Relaxed structures: P6/mmm TiB2(0001) on P63/mmc Ti2AlC(0001)

1 cell of TiB2(0001) on 1 of Ti2AlC(0001), with [2-1-10] along [11-20]; the film is strained by +0.9% and +0.9% in the plane and +0.0% along its normal. The learned potential PET-MAD placed the film on the substrate, for up to three pairs of terminations. DFT then relaxed up to 6 Å on each side of the interface, with the rest of the substrate held and the rest of the film rigid, and the same atoms of each slab alone.

The interface (2 Al, 8 B, 2 C and 8 Ti atoms), relaxed in r2SCAN+rVV10:
20
Lattice="3.052 0 0 -1.526 2.6431 0 0 0 38.4" pbc="T T F"
Al 0.006 1.76 7.092
Ti 1.527 0.881 9.325
C -1.525 2.642 10.488
Ti 0.001 1.762 11.634
Al 1.526 0.881 13.883
Ti 0.003 1.76 16.161
C -1.522 2.641 17.24
Ti 1.529 0.88 18.51
B 0.003 1.761 20.126
B -1.524 2.642 20.154
Ti 1.528 0.88 21.742
B 0.001 0 23.346
B 0.003 1.761 23.34
Ti 1.528 0.88 24.941
B 0.002 1.761 26.55
B -1.524 2.642 26.55
Ti 1.527 0.88 28.141
B -0.001 1.761 29.767
B 1.525 2.642 29.767
Ti 1.525 0.88 31.326

The strained slab of P6/mmm TiB2(0001) alone (8 B and 4 Ti atoms), relaxed in r2SCAN+rVV10:
12
Lattice="3.052 0 0 -1.526 2.6431 0 0 0 25.6" pbc="T T F"
B 0.001 1.76 7.251
B -1.524 2.641 7.252
Ti 1.528 0.879 8.731
B 0.003 1.761 10.365
B -1.523 2.642 10.365
Ti 1.53 0.881 11.964
B 0.004 1.762 13.573
B -1.522 2.643 13.573
Ti 1.529 0.881 15.164
B 0.001 1.761 16.79
B -1.524 2.642 16.791
Ti 1.527 0.88 18.349
